Relaxed structures: amorphous SiO2/HfO2 with an oxide layer of 75% Mg and 25% Te

Each slab has the added oxide between SiO2 below and HfO2 above. Learned potentials melted, quenched and relaxed it. DFT then relaxed only its middle, for up to 12 steps.

A slab (Hf24Mg6O106Si24Te2), relaxed in r2SCAN:
162
Lattice="10.5 0 0 0 10.5 0 0 0 29" pbc="T T F"
O 8.038 7.598 5.49
O 9.515 9.741 5.512
O 1.297 8.131 5.575
O 1.598 0.231 5.74
O 1.614 5.299 5.692
O 8.597 4.931 5.875
O 2.584 2.646 5.989
O 6.602 9.758 5.969
Si 8.099 9.102 6.12
Si 0.568 9.525 6.073
Si 1.216 6.733 6.416
O 4.185 0.449 6.45
O 0.085 3.268 6.487
Si 1.607 3.85 6.497
Si 8.619 6.443 6.454
Si 2.69 1.112 6.572
O 10.165 6.702 6.855
Si 9.147 3.828 6.951
O 7.977 2.748 7.117
Si 5.559 10.349 7.108
O 8.351 9.051 7.731
O 0.426 9.484 7.699
O 7.773 6.522 7.826
O 2.138 6.81 7.751
O 6.371 1.012 7.856
O 2.039 4.202 8.016
O 2.243 1.185 8.142
O 9.152 0.88 8.317
Si 7.746 1.691 8.312
O 5.19 9.317 8.34
O 9.245 4.48 8.459
Si 9.56 9.828 8.487
Si 2.451 5.575 8.764
Si 8.066 5.465 9.007
O 4.051 5.562 9.009
O 6.657 4.666 9.086
Si 1.934 0.52 9.577
O 7.366 2.145 9.831
O 4.821 3.163 9.848
Si 5.203 4.754 9.84
Si 4.621 9.674 9.826
O 3.027 9.866 9.882
O 0.509 10.285 9.858
O 1.67 5.982 10.106
O 8.975 9.356 10.11
O 5.235 0.612 10.281
Si 5.849 2.076 10.451
O 8.71 5.667 10.48
O 1.872 1.766 10.604
O 5.263 8.584 10.777
Mg 7.172 9.206 11.034
O 10.213 3.299 11.222
Si 10.214 9.598 11.281
O 5.392 5.302 11.353
O 0.701 8.255 11.366
Si 1.292 6.74 11.502
Si 9.545 4.758 11.574
Si 0.746 2.124 11.722
O 10.328 0.736 12.006
Mg 5.43 7.145 12.046
O 5.957 2.434 12.053
O 0.21 5.714 12.128
O 7.335 7.636 12.145
O 7.039 0.143 12.314
O 2.623 6.711 12.422
O 9.29 9.253 12.747
O 8.454 4.463 12.757
O 1.601 2.506 13.023
Mg 5.919 4.265 13.001
Si 6.066 1.127 13.141
Mg 8.714 0.816 13.35
Si 8.284 8.065 13.37
O 4.584 0.772 13.664
O 9.148 6.797 13.931
O 4.691 7.203 13.861
Si 3.075 6.902 13.995
O 4.484 3.512 14.127
Si 8.418 5.364 14.155
O 7.076 1.625 14.302
Hf 3.068 2.027 14.254
O 6.815 5.595 14.331
O 2.239 8.132 14.596
O 7.407 8.55 14.631
O 9.912 1.926 14.792
O 2.944 5.645 14.979
O 1.965 0.318 15.146
O 9.132 4.553 15.313
Hf 6.028 7.306 15.557
Te 0.117 0.344 15.686
O 2.803 2.84 16
Hf 4.121 4.343 15.956
O 4.632 8.724 16.121
Mg 6.605 1.655 16.161
Hf 2.61 9.002 16.325
Hf 9.563 3.139 16.594
O 5.756 3.259 16.698
O 5.432 5.796 16.739
O 0.454 1.611 17.114
O 8.303 1.71 17.091
O 0.797 9.738 17.221
O 6.871 8.044 17.329
O 1.965 7.504 17.5
O 6.151 0.567 17.685
O 8.125 4.256 17.879
O 0.311 4.172 18.035
Hf 5.32 9.314 17.998
O 3.356 9.699 18.188
O 3.888 4.275 18.303
Mg 0.145 8.197 18.288
Hf 5.995 4.214 18.408
O 9.266 7.012 18.714
O 9.331 10.263 18.917
Hf 0.57 0.626 19
Hf 7.685 0.954 19.004
O 4.738 7.667 19.066
Hf 2.156 4.168 19.152
Hf 7.52 7.551 19.181
Hf 2.849 7.859 19.272
Te 9.288 4.33 19.391
O 9.351 2.397 19.467
O 6.54 2.625 19.608
O 1.527 2.353 19.713
O 6.707 5.787 19.652
O 1.711 6.011 19.731
O 1.268 9.294 19.715
O 6.757 9.497 19.654
O 2.719 0.683 21.356
O 7.97 0.682 21.36
O 2.717 4.183 21.358
O 7.969 4.182 21.362
O 2.719 7.682 21.355
O 7.971 7.681 21.36
O 0.191 0.682 21.548
O 5.441 0.682 21.552
O 0.189 4.183 21.553
O 5.439 4.18 21.552
O 0.19 7.683 21.552
O 5.443 7.681 21.551
Hf 1.305 2.434 21.839
Hf 6.557 2.433 21.845
Hf 1.304 5.934 21.839
Hf 6.556 5.93 21.843
Hf 1.306 9.432 21.837
Hf 6.557 9.432 21.842
Hf 3.969 0.68 22.942
Hf 9.222 0.681 22.943
Hf 3.968 4.18 22.943
Hf 9.219 4.181 22.946
Hf 3.969 7.681 22.939
Hf 9.22 7.682 22.945
O 2.674 2.434 23.314
O 7.926 2.434 23.319
O 2.673 5.937 23.313
O 7.924 5.933 23.318
O 2.675 9.435 23.312
O 7.925 9.435 23.317
O 5.116 2.431 23.369
O 10.367 2.43 23.366
O 5.114 5.93 23.364
O 10.366 5.932 23.367
O 5.116 9.43 23.365
O 10.368 9.432 23.365

A slab (Hf24Mg6O106Si24Te2), relaxed in r2SCAN:
162
Lattice="10.5 0 0 0 10.5 0 0 0 28" pbc="T T F"
O 3.55 8.438 5.047
O 6.117 7.909 5.109
O 0.806 8.001 5.241
O 8.722 7.001 5.28
O 2.307 5.9 5.488
O 5.354 0.035 5.706
O 6.654 5.325 5.749
Si 2.321 7.546 5.669
Si 4.986 8.916 5.734
Si 7.18 6.887 5.839
O 6.625 2.439 6.111
Si 10.06 7.42 6.146
Si 6.469 0.862 6.631
O 7.717 10.283 6.575
O 0.992 3.598 6.682
Si 6.401 3.985 6.692
Si 1.484 5.181 6.737
O 0.138 6.085 6.906
O 9.618 8.591 7.197
O 4.889 4.062 7.261
O 7.299 7.582 7.325
O 2.421 7.739 7.284
O 4.834 8.659 7.34
Si 8.091 9.01 7.562
O 7.447 4.266 7.891
Si 1.266 2.675 8.017
O 2.571 5.163 7.962
O 0.709 1.144 8.129
Si 3.432 8.661 8.134
O 2.777 10.134 8.127
O 2.889 2.609 8.208
O 6.251 1.048 8.256
Si 3.678 4.028 8.328
Si 1.544 0.131 9.07
O 0.492 3.521 9.131
O 7.692 9.457 9.056
Si 7.05 0.364 9.538
Si 7.491 4.733 9.464
O 3.658 7.908 9.498
O 8.824 5.591 9.707
O 0.715 9.391 9.654
O 4.194 4.285 9.838
O 6.27 5.673 9.999
O 8.327 1.161 10.124
O 1.998 0.892 10.416
O 7.507 3.491 10.5
Si 0.659 3.802 10.696
O 6.048 0.121 10.816
O 9.783 7.702 10.814
Si 5.006 5.201 10.907
O 0.572 5.376 10.973
Si 9.643 6.131 10.98
Si 3.407 7.82 11.066
Si 0.497 8.713 11.118
Si 8.449 2.375 11.218
O 2.149 3.373 11.152
O 9.962 2.954 11.38
O 4.196 6.491 11.51
O 1.849 7.781 11.48
Si 2.463 1.86 11.599
O 3.91 9.254 11.606
Si 4.817 0.042 11.876
O 4.008 1.45 11.867
O 5.402 4.39 12.256
O 9.002 5.792 12.446
O 0.294 9.497 12.469
O 7.984 1.868 12.666
O 1.618 1.843 12.961
Mg 7.303 0.127 13.363
O 5.368 10.296 13.382
Mg 1.455 8.478 13.701
Si 5.571 4.721 13.854
O 1.032 6.261 14.002
O 8.154 8.908 14.145
O 6.649 5.81 14.177
Te 9.725 5.798 14.239
Si 1.31 1.046 14.307
O 3.323 7.983 14.285
O 2.306 10.286 14.284
O 9.877 3.995 14.445
O 10.205 0.882 14.486
O 4.066 4.903 14.5
Mg 8.737 2.417 14.553
O 5.86 3.281 14.699
Mg 2.836 6.271 14.892
Mg 7.099 7.448 14.93
Hf 4.126 9.574 15.032
O 7.65 0.845 15.121
Te 4.015 2.733 15.132
Hf 9.297 9.848 15.388
O 0.33 8.492 15.471
O 1.738 1.879 15.637
O 5.718 8.566 15.809
O 4.798 1.137 15.878
O 8.457 2.619 16.803
Hf 6.866 1.339 16.946
O 3.356 3.459 16.871
O 2.674 6.617 16.922
O 7.882 7.168 16.896
O 3.042 9.548 16.888
O 8.187 10.001 17.148
O 0.376 10.382 17.209
Hf 1.225 8.25 17.266
O 0.159 6.358 17.43
Mg 1.522 4.98 17.48
Hf 1.374 1.642 17.61
Hf 6.624 8.612 17.619
O 0.471 3.418 17.735
O 5.84 2.69 17.942
O 5.73 10.438 18.029
Hf 9.04 6.73 18.515
Hf 9.151 3.043 18.601
O 5.163 5.243 18.582
Hf 3.914 9.951 18.65
Hf 4.326 3.489 18.697
Hf 3.772 6.588 18.686
O 5.043 8.143 18.721
O 10.342 8.42 18.744
Hf 9.432 10.244 18.782
O 2.931 1.348 18.919
O 7.944 1.336 19.082
O 0 1.429 19.125
O 8.375 4.881 19.054
O 2.526 8.378 19.134
O 2.598 4.901 19.154
O 7.877 8.407 19.225
O 3.835 3.141 20.804
O 9.084 3.138 20.802
O 3.836 6.63 20.803
O 9.085 6.635 20.802
O 3.838 10.131 20.798
O 9.091 10.133 20.802
O 1.305 3.134 20.993
O 6.556 3.135 20.996
O 1.306 6.633 20.993
O 6.557 6.633 20.999
O 1.311 10.134 21.001
O 6.561 10.132 20.991
Hf 2.422 1.385 21.283
Hf 7.674 1.385 21.279
Hf 2.425 4.884 21.285
Hf 7.674 4.884 21.285
Hf 2.425 8.382 21.28
Hf 7.677 8.383 21.284
Hf 5.087 3.134 22.389
Hf 10.336 3.134 22.387
Hf 5.088 6.632 22.39
Hf 10.339 6.633 22.388
Hf 5.09 10.131 22.382
Hf 10.338 10.133 22.39
O 0.981 1.385 22.812
O 3.791 1.386 22.754
O 6.232 1.381 22.804
O 9.038 1.387 22.755
O 0.986 4.881 22.811
O 3.792 4.891 22.763
O 6.236 4.88 22.814
O 9.043 4.891 22.76
O 0.987 8.381 22.81
O 3.794 8.384 22.753
O 6.237 8.385 22.811
O 9.045 8.385 22.76

A slab (Hf24Mg6O106Si24Te2), relaxed in r2SCAN:
162
Lattice="10.5 0 0 0 10.5 0 0 0 29" pbc="T T F"
O 10.174 3.996 5.455
O 0.719 6.55 5.522
O 10.313 9.225 5.615
O 9.475 1.37 5.846
O 7.575 3.194 5.756
O 2.319 4.42 5.833
O 6.128 1.006 5.932
O 4.923 3.544 6.107
Si 0.816 5 6.087
Si 9.132 2.937 6.163
Si 0.765 8.012 6.226
O 2.261 8.677 6.286
Si 6.217 2.586 6.434
O 4.152 6.164 6.375
Si 10.264 0.127 6.499
O 5.412 8.695 6.509
Si 3.755 4.588 6.606
O 3.888 0.28 6.686
O 1.303 0.606 6.715
Si 5.433 10.312 6.827
Si 2.505 10.096 7.088
Si 4.936 7.294 7.252
O 0.504 5.069 7.685
O 6.242 6.45 7.699
O 9.269 3.171 7.767
O 0.287 7.834 7.77
O 9.679 10.195 7.962
O 6.409 2.52 8.059
O 8.171 8.088 8.12
O 3.454 4.271 8.169
O 6.099 10.469 8.309
Si 9.619 8.668 8.52
Si 9.75 4.507 8.552
O 4.032 7.667 8.556
O 8.523 5.543 8.678
Si 7.463 6.754 8.691
O 2.544 9.824 8.68
Si 6.594 1.3 9.12
O 8.134 1.214 9.61
Si 3.375 8.708 9.629
Si 3.838 3.848 9.672
O 3.373 2.361 9.905
O 5.439 4.256 9.922
Mg 2.104 1.021 10.109
O 10.009 4.156 10.125
O 6.755 6.677 10.145
O 9.808 8.569 10.126
O 0.262 1.163 10.174
O 4.15 9.88 10.444
O 5.769 1.469 10.48
O 3.022 4.925 10.579
Si 9.307 1.212 10.734
Si 6.307 5.266 10.85
O 2.692 7.826 10.762
Si 5.063 0.335 11.374
O 7.65 4.553 11.416
Si 9.21 4.045 11.558
Si 9.41 8.872 11.678
Hf 3.39 6.261 11.846
O 9.023 10.475 11.801
O 9.018 2.41 11.865
O 6.239 9.956 11.966
O 5.288 5.67 12.053
O 8.072 8.107 12.128
O 4.175 1.088 12.479
O 0.114 8.552 12.698
O 1.924 10.368 12.731
O 9.981 4.704 12.776
O 2.104 2.55 13.038
Si 6.847 8.836 12.958
O 2.487 5.329 13.246
Si 2.796 1.095 13.398
Te 5.501 3.329 13.495
O 5.778 7.806 13.47
Si 0.863 9.579 13.747
Hf 8.627 1.117 14.044
Si 2.373 3.873 13.984
O 10.34 0.242 14.219
O 6.51 1.905 14.209
O 7.577 9.714 14.152
O 3.908 3.564 14.542
Mg 6.654 6.402 14.493
O 6.402 4.45 14.66
O 8.879 3.028 14.816
Hf 9.876 4.735 14.811
O 8.573 6.173 14.814
O 3.064 0.813 14.901
O 1.477 8.793 15.021
O 1.29 4.08 15.117
O 8.185 0.9 15.986
Mg 3.066 9.804 16.005
O 6.656 7.597 16.1
Hf 7.196 2.82 16.248
Hf 7.25 9.561 16.272
O 5.526 0.08 16.488
O 5.267 2.781 16.742
Mg 0.527 8.009 16.658
O 10.323 5.873 16.791
Mg 8.358 6.503 16.765
O 4.644 5.618 16.932
O 9.09 8.537 16.998
O 7.803 4.477 17.163
O 3.936 8.482 17.159
O 0.29 1.973 17.744
Hf 5.407 7.215 17.695
O 1.855 10.036 17.663
Hf 3.939 4.011 17.782
O 3.269 1.935 17.855
Hf 5.305 1.124 18.1
O 7.213 2.041 18.213
O 1.514 7.358 18.349
O 6.849 9.302 18.288
O 2.093 4.448 18.416
Hf 0.521 5.583 18.632
O 7.14 6.468 18.624
Te 1.667 1.195 18.658
Mg 9.091 1.851 18.878
Hf 2.975 8.647 18.927
Hf 8.623 8.759 19.003
Hf 7.344 4.574 19.158
O 5.254 3.794 19.268
O 9.331 3.866 19.36
O 9.637 7.023 19.445
O 4.341 7.241 19.423
O 4.238 10.411 19.352
O 9.521 10.467 19.394
O 3.005 1.834 21.054
O 8.256 1.836 21.058
O 2.997 5.32 21.057
O 8.247 5.32 21.059
O 3.004 8.824 21.056
O 8.256 8.824 21.057
O 0.28 1.826 21.249
O 0.28 8.82 21.245
O 5.531 1.829 21.251
O 0.273 5.322 21.253
O 5.523 5.328 21.258
O 5.526 8.825 21.252
Hf 4.415 0.078 21.54
Hf 9.666 0.073 21.539
Hf 4.41 3.577 21.544
Hf 9.656 3.573 21.544
Hf 4.41 7.075 21.544
Hf 9.661 7.071 21.541
Hf 1.747 1.825 22.636
Hf 6.998 1.828 22.641
Hf 1.742 5.32 22.64
Hf 6.993 5.326 22.644
Hf 1.746 8.821 22.636
Hf 6.996 8.825 22.638
O 3.038 0.077 23.005
O 8.289 0.078 23.005
O 3.033 3.574 23.015
O 8.283 3.576 23.02
O 3.034 7.073 23.011
O 8.286 7.073 23.009
O 0.599 0.071 23.064
O 5.849 0.077 23.067
O 0.592 3.572 23.07
O 5.842 3.576 23.073
O 0.595 7.074 23.069
O 5.845 7.08 23.074

A slab (Hf24Mg6O106Si24Te2), relaxed in r2SCAN:
162
Lattice="10.5 0 0 0 10.5 0 0 0 29" pbc="T T F"
O 3.506 0.895 5.392
O 6.03 0.002 5.52
O 0.724 1.404 5.543
O 8.492 1.073 5.621
O 3.828 8.836 5.832
Si 4.524 10.298 6.056
Si 2.151 1.126 6.275
Si 9.848 1.529 6.4
O 7.426 4.479 6.449
O 1.508 7.546 6.393
Si 7.138 0.727 6.465
O 4.62 3.964 6.505
O 1.972 4.996 6.602
O 9.909 5.659 6.683
O 9.697 3.078 6.807
Si 2.565 8.672 6.876
O 6.497 2.115 7.036
O 1.912 10.171 6.997
Si 6.124 3.7 7.108
Si 0.924 6.165 7.067
O 2.488 2.455 7.171
Si 3.104 3.962 7.172
Si 8.919 4.444 7.155
O 7.571 10.186 7.649
O 4.598 0.019 7.694
O 9.974 0.565 7.713
O 3.237 8.404 8.35
Si 8.942 10.105 8.531
O 3.309 4.565 8.637
O 0.801 6.593 8.636
O 6.092 4.233 8.651
O 8.658 4.427 8.773
O 9.435 8.549 8.766
Si 4.135 9.627 8.979
Si 0.061 7.704 9.601
O 3.096 0.021 9.83
Si 7.342 4.043 9.76
O 5.337 9.086 9.924
O 8.71 0.334 9.951
Si 3.002 4.207 10.226
O 1.088 8.811 10.163
O 0.669 0.976 10.367
O 6.735 2.664 10.408
Mg 10.127 4.714 10.399
O 3.95 2.92 10.605
Si 1.688 10.264 10.58
O 9.412 2.936 10.662
O 9.861 6.759 10.681
Si 9.635 1.376 10.82
O 1.53 4.071 10.925
O 7.743 5.061 10.956
O 3.583 5.515 10.993
O 5.731 6.84 11.303
Si 5.392 2.676 11.35
Si 5.599 8.503 11.426
Mg 8.089 6.995 11.514
Si 4.837 5.636 11.953
O 5.608 4.184 12.109
O 7.048 8.724 12.1
O 2.011 10.218 12.154
O 5.43 1.456 12.347
O 9.367 0.969 12.365
O 4.383 8.957 12.392
Mg 7.617 4.489 12.921
Si 2.929 9.281 13.066
Mg 1.634 3.677 13.19
O 8.65 6.269 13.232
O 2.233 7.822 13.234
O 4.439 5.999 13.446
Si 9.499 1.637 13.83
O 8.592 3.024 13.988
O 0.58 2.075 14.054
Mg 6.865 8.845 14.087
O 1.677 5.39 14.446
Si 1.667 7.021 14.52
O 3.055 10.096 14.466
Te 5.245 1.501 14.648
O 2.906 3.06 14.582
O 6.625 5.011 14.608
Si 9.132 6.8 14.675
O 0.128 7.515 14.717
O 8.986 0.476 14.838
Si 5.351 6.008 14.82
O 5.787 10.237 14.845
O 5.616 7.593 15.058
O 8.364 8.178 15.128
Hf 2.007 1.355 15.519
Mg 4.293 9.023 15.681
O 9.069 5.622 15.753
O 2.516 7.541 15.805
O 6.596 2.167 15.907
Hf 8.098 3.882 15.922
O 4.38 5.444 15.957
Hf 2.709 4.402 16.119
Hf 9.509 9.588 16.165
O 0.691 0.165 16.316
O 4.107 1.254 16.29
O 1.567 2.785 16.882
O 9.476 3.263 17.157
O 6.765 4.225 17.389
O 8.069 9.933 17.453
O 3.967 3.566 17.625
O 3.758 8.975 17.598
Hf 5.589 2.365 17.724
O 0.426 8.479 17.688
O 2.111 5.535 17.834
Hf 2.245 7.555 17.82
Te 5.877 7.392 18.334
Hf 0.277 2.708 18.587
O 5.38 0.675 18.831
O 7.381 2.128 18.766
O 4.226 6.56 18.807
O 2.04 0.662 19.02
O 9.79 0.987 19.009
Hf 7.756 0.186 19.23
O 7.064 6.245 19.153
Hf 3.718 10.169 19.246
Hf 7.488 4.213 19.262
Hf 3.574 4.607 19.251
Hf 0.422 9.811 19.278
O 1.999 3.491 19.711
O 5.485 3.652 19.693
O 2.183 8.606 19.702
O 5.703 8.722 19.682
O 9.342 3.646 19.765
O 9.093 9.116 19.808
O 0.397 4.776 21.394
O 3.882 4.777 21.394
O 7.386 4.776 21.39
O 0.395 10.028 21.398
O 3.89 10.025 21.402
O 7.394 10.027 21.403
O 0.396 2.25 21.596
O 3.893 2.249 21.594
O 7.398 2.251 21.591
O 0.39 7.502 21.589
O 3.889 7.501 21.595
O 7.391 7.5 21.586
Hf 2.144 3.367 21.882
Hf 5.643 3.366 21.876
Hf 9.147 3.365 21.878
Hf 2.139 8.618 21.882
Hf 5.641 8.618 21.886
Hf 9.142 8.618 21.882
Hf 0.396 0.779 22.986
Hf 3.895 0.781 22.985
Hf 7.396 0.783 22.985
Hf 0.39 6.032 22.979
Hf 3.887 6.028 22.979
Hf 7.389 6.03 22.974
O 5.637 4.737 23.345
O 9.14 4.74 23.346
O 2.146 1.93 23.412
O 5.647 1.93 23.405
O 9.145 1.931 23.412
O 2.14 4.738 23.356
O 2.136 7.18 23.409
O 5.641 7.178 23.407
O 9.137 7.18 23.406
O 2.142 9.987 23.357
O 5.644 9.988 23.358
O 9.149 9.987 23.355

A slab (Hf24Mg6O106Si24Te2), relaxed in r2SCAN:
162
Lattice="10.5 0 0 0 10.5 0 0 0 28" pbc="T T F"
O 4.682 3.587 5.013
O 3.889 1.062 5.097
O 7.399 4.626 5.125
O 5.248 6.187 5.091
O 4.439 8.883 5.187
O 2.062 2.992 5.45
O 0.279 1.008 5.53
Si 5.783 4.693 5.508
Si 3.622 2.554 5.736
O 9.86 3.636 5.701
O 8.658 9.953 5.786
O 9.553 6.292 5.859
Si 5.192 7.603 5.885
Si 4.602 10.347 5.895
Si 0.587 2.57 6.022
Si 8.778 4.847 6.026
O 6.201 0.14 6.062
O 6.732 8.081 6.162
O 0.325 8.695 6.297
Si 10.162 10.208 6.327
Si 7.301 9.563 6.565
Si 10.303 7.266 6.951
O 5.727 4.439 7.101
O 4.367 7.405 7.256
O 3.867 2.398 7.356
O 4.069 10.345 7.44
O 0.714 2.523 7.637
O 8.222 4.952 7.572
O 1.017 6.368 7.567
O 10.142 0.188 7.881
O 9.318 7.638 8.195
O 7.586 9.566 8.168
Si 6.739 4.906 8.259
Si 4.22 1.172 8.382
Si 10.347 1.604 8.649
Si 4.479 6.776 8.729
O 8.916 2.307 8.868
O 5.961 6.122 8.931
O 3.172 5.933 9.053
Si 1.569 6.327 9.116
O 5.618 1.234 9.155
Si 8.533 8.657 9.167
O 6.819 3.767 9.406
O 3.081 1.033 9.526
O 1.49 7.916 9.575
O 4.696 8.031 9.778
Si 8.001 2.889 10.046
O 0.566 1.558 10.073
O 0.83 5.416 10.161
O 7.44 8.022 10.201
O 9.7 9.247 10.171
Si 1.956 1.004 10.682
Si 5.959 1.001 10.726
Si 0.69 8.721 10.711
Si 5.935 8.36 10.753
O 7.454 1.607 10.9
O 8.725 3.869 11.11
O 5.929 9.941 11.121
O 1.603 9.989 11.155
O 5.03 1.835 11.716
O 2.435 1.901 11.931
Mg 0.739 5.741 12.018
O 0.416 7.787 12.025
O 5.719 7.524 12.128
Si 8.881 3.721 12.705
Si 3.824 1.963 12.805
O 9.594 2.226 12.955
Te 9.031 8.509 13.133
O 9.771 4.948 13.218
O 2.142 5.495 13.368
O 4.041 3.446 13.485
O 7.516 3.477 13.585
Si 6.021 7.617 13.716
O 3.857 0.829 13.912
O 7.274 8.66 13.936
O 9.592 10.189 13.918
Te 8.392 1.32 14.094
Mg 5.805 4.244 14.163
O 6.255 6.169 14.389
O 2.169 8.114 14.546
Si 2.306 6.503 14.574
O 9.652 7.556 14.628
O 4.839 8.276 14.612
Mg 3.418 9.675 14.681
Mg 9.836 5.507 15.075
O 1.47 2.594 15.347
Hf 2.95 3.844 15.27
O 3.624 5.941 15.407
O 9.106 2.056 15.637
O 1.091 6.137 15.637
O 4.689 3.04 15.925
Hf 0.668 8.169 16.095
O 1.302 10.031 16.277
Hf 5.012 7.203 16.414
O 3.791 10.075 16.564
Hf 0.583 1.367 16.684
O 6.682 8.225 16.772
O 9.156 5.265 16.901
Hf 4.509 1.383 17.096
O 9.446 0.247 17.23
O 6.26 0.508 17.172
O 6.116 5.657 17.166
O 2.585 4.365 17.258
O 9.64 7.929 17.392
Mg 7.925 1.385 17.554
Hf 7.898 6.797 17.603
O 1.891 7.847 17.678
O 2.445 1.438 17.782
O 4.446 8.066 18.14
O 0.297 2.709 18.231
Hf 2.668 9.651 18.248
O 7.673 3.132 18.281
Mg 2.479 6.15 18.44
Hf 6.096 9.391 18.541
Hf 9.468 4.192 18.588
O 4.487 2.774 18.651
Hf 5.9 4.244 18.67
Hf 9.415 9.459 18.721
Hf 2.374 3.266 18.799
O 4.376 0.047 19.085
O 7.716 8.145 19.059
O 0.811 10.233 19.097
O 7.781 0.152 19.18
O 0.836 5.155 19.152
O 4.213 5.349 19.182
O 7.802 5.463 19.174
O 2.53 4.101 20.774
O 6.028 4.1 20.774
O 9.524 4.102 20.777
O 2.539 9.351 20.771
O 6.04 9.35 20.775
O 9.534 9.353 20.771
O 2.532 1.38 20.964
O 6.033 1.379 20.971
O 9.532 1.383 20.968
O 2.533 6.629 20.968
O 6.035 6.63 20.971
O 9.534 6.63 20.969
Hf 0.782 0.268 21.25
Hf 4.282 0.266 21.254
Hf 7.783 0.266 21.257
Hf 0.782 5.516 21.257
Hf 4.283 5.516 21.255
Hf 7.782 5.515 21.259
Hf 2.529 2.852 22.358
Hf 6.029 2.854 22.36
Hf 9.529 2.852 22.361
Hf 2.536 8.104 22.356
Hf 6.037 8.103 22.361
Hf 9.536 8.103 22.358
O 0.775 4.148 22.731
O 7.773 4.148 22.735
O 4.278 4.151 22.732
O 0.785 9.399 22.723
O 4.287 9.402 22.732
O 7.788 9.399 22.733
O 0.781 1.705 22.781
O 4.277 1.708 22.78
O 7.781 1.706 22.785
O 0.786 6.957 22.785
O 4.285 6.96 22.78
O 7.787 6.956 22.786

A slab (Hf24Mg6O106Si24Te2), relaxed in r2SCAN:
162
Lattice="10.5 0 0 0 10.5 0 0 0 28" pbc="T T F"
O 6.337 0.711 5.135
O 6.951 3.549 5.065
O 4.456 2.57 5.436
O 8.089 6.135 5.391
O 9.718 8.455 5.448
Si 6.037 2.273 5.577
O 7.079 8.586 5.617
O 1.895 8.942 5.599
O 0.237 0.528 5.742
Si 7.242 4.876 6.037
Si 8.378 7.651 5.983
Si 0.393 9.435 6.041
O 2.039 2.406 6.072
O 3.613 6.975 6.127
O 4.548 9.423 6.107
Si 6.135 9.835 6.056
O 5.799 5.492 6.431
Si 3.227 8.515 6.454
Si 0.662 1.818 6.648
O 9.952 2.892 6.563
Si 3.451 2.865 6.691
O 3.433 4.455 6.974
Si 4.321 5.8 6.997
O 6.229 2.314 7.174
O 8.01 4.345 7.382
O 8.595 7.397 7.57
O 6.647 10.227 7.554
O 0.296 9.447 7.654
Si 8.977 3.139 7.846
O 2.76 8.645 8.028
O 3.767 2.085 8.109
Si 6.831 1.205 8.175
O 0.946 1.65 8.259
O 8.358 1.677 8.277
O 4.397 6.359 8.494
Si 1.286 8.733 8.716
O 0.512 7.299 8.892
Si 9.326 7.332 9.012
O 9.789 3.482 9.198
O 5.629 3.826 9.239
Si 4.779 2.508 9.389
O 5.896 1.218 9.492
Mg 7.021 5.125 9.585
O 5.201 8.632 9.632
Si 0.533 2.433 9.658
O 8.872 5.949 9.694
O 8.792 8.651 9.803
Si 4.607 7.213 9.85
O 1.318 9.509 10.109
O 1.375 3.512 10.477
O 0.032 1.246 10.609
O 5.739 6.262 10.734
O 3.208 7.127 10.661
Mg 5.398 10.123 10.742
Mg 10.421 5.078 10.831
O 4.149 2.187 10.873
Si 0.584 10.388 11.277
Si 8.46 8.965 11.384
O 7.117 9.79 11.695
O 9.81 9.674 11.947
O 5.667 3.979 11.994
O 1.524 5.671 12.117
O 8.395 7.523 12.07
Si 5.54 5.567 12.23
Si 2.718 6.741 12.168
Si 4.738 2.69 12.341
O 9.061 4.957 12.264
O 1.724 0.129 12.377
Mg 1.812 3.646 12.447
O 4.287 9.942 12.41
O 4.084 5.988 12.796
O 5.776 1.598 13.025
Si 8.344 6.205 12.969
O 2.418 8.121 12.977
O 0.258 2.71 13.094
Si 2.855 9.711 13.112
O 3.502 3.129 13.236
O 6.753 5.883 13.221
Mg 6.027 9.852 13.399
O 8.274 1.969 13.886
O 5.737 8.156 14.164
Te 9.539 3.353 14.261
Si 6.718 1.83 14.399
O 8.984 6.578 14.405
O 2.781 10.177 14.694
O 6.669 0.337 15.105
O 1.76 4.087 15.079
O 6.157 3.089 15.157
Te 3.529 4.566 15.33
O 3.223 6.49 15.288
Hf 5.057 7.46 15.704
O 10.227 2.608 15.923
Hf 9.302 6.857 16.283
O 5.545 5.615 16.55
O 8.879 8.874 16.61
Hf 2.342 10.286 16.611
O 0.495 5.814 16.708
O 3.558 8.614 16.737
O 0.986 8.703 16.727
Mg 6.803 3.68 16.822
O 2.313 1.899 16.935
O 8.179 5.305 16.869
O 6.105 8.666 16.98
Hf 7.47 10.243 17.031
Hf 0.991 3.696 17.058
O 7.675 1.808 17.151
O 2.929 4.932 17.251
Hf 2.164 6.999 17.278
O 3.802 0.172 18.123
O 4.725 3.356 18.244
O 9.776 3.686 18.364
Hf 4.928 5.394 18.45
Hf 10.3 8.996 18.438
O 9.003 0.09 18.532
O 9.262 7.152 18.454
Hf 4.84 9.005 18.489
O 3.896 7.069 18.564
Hf 3.329 2.088 18.688
Hf 8.681 2.077 18.795
Hf 8.565 5.371 18.829
O 6.394 10.306 18.893
O 1.249 10.368 18.866
O 1.755 3.337 18.987
O 7.228 3.63 18.998
O 6.591 6.524 18.992
O 1.259 7.31 18.968
O 5.115 1.748 20.571
O 10.367 1.748 20.565
O 5.116 5.247 20.572
O 10.367 5.248 20.566
O 5.117 8.747 20.571
O 10.367 8.747 20.567
O 2.394 1.743 20.767
O 7.642 1.743 20.767
O 2.394 5.243 20.765
O 7.643 5.244 20.766
O 2.395 8.743 20.763
O 7.645 8.742 20.767
Hf 1.282 3.493 21.05
Hf 1.281 6.993 21.049
Hf 6.53 3.493 21.055
Hf 6.531 6.993 21.055
Hf 1.282 10.493 21.05
Hf 6.531 10.492 21.056
Hf 3.867 1.741 22.156
Hf 9.119 1.742 22.151
Hf 3.866 5.242 22.155
Hf 9.118 5.242 22.152
Hf 3.866 8.741 22.154
Hf 9.119 8.741 22.153
O 5.163 3.494 22.529
O 10.414 3.494 22.522
O 5.162 6.996 22.529
O 10.415 6.995 22.524
O 5.162 10.495 22.528
O 10.414 10.496 22.523
O 2.721 3.493 22.577
O 7.974 3.493 22.577
O 2.721 6.992 22.577
O 7.973 6.992 22.58
O 2.722 10.492 22.578
O 7.974 10.492 22.579
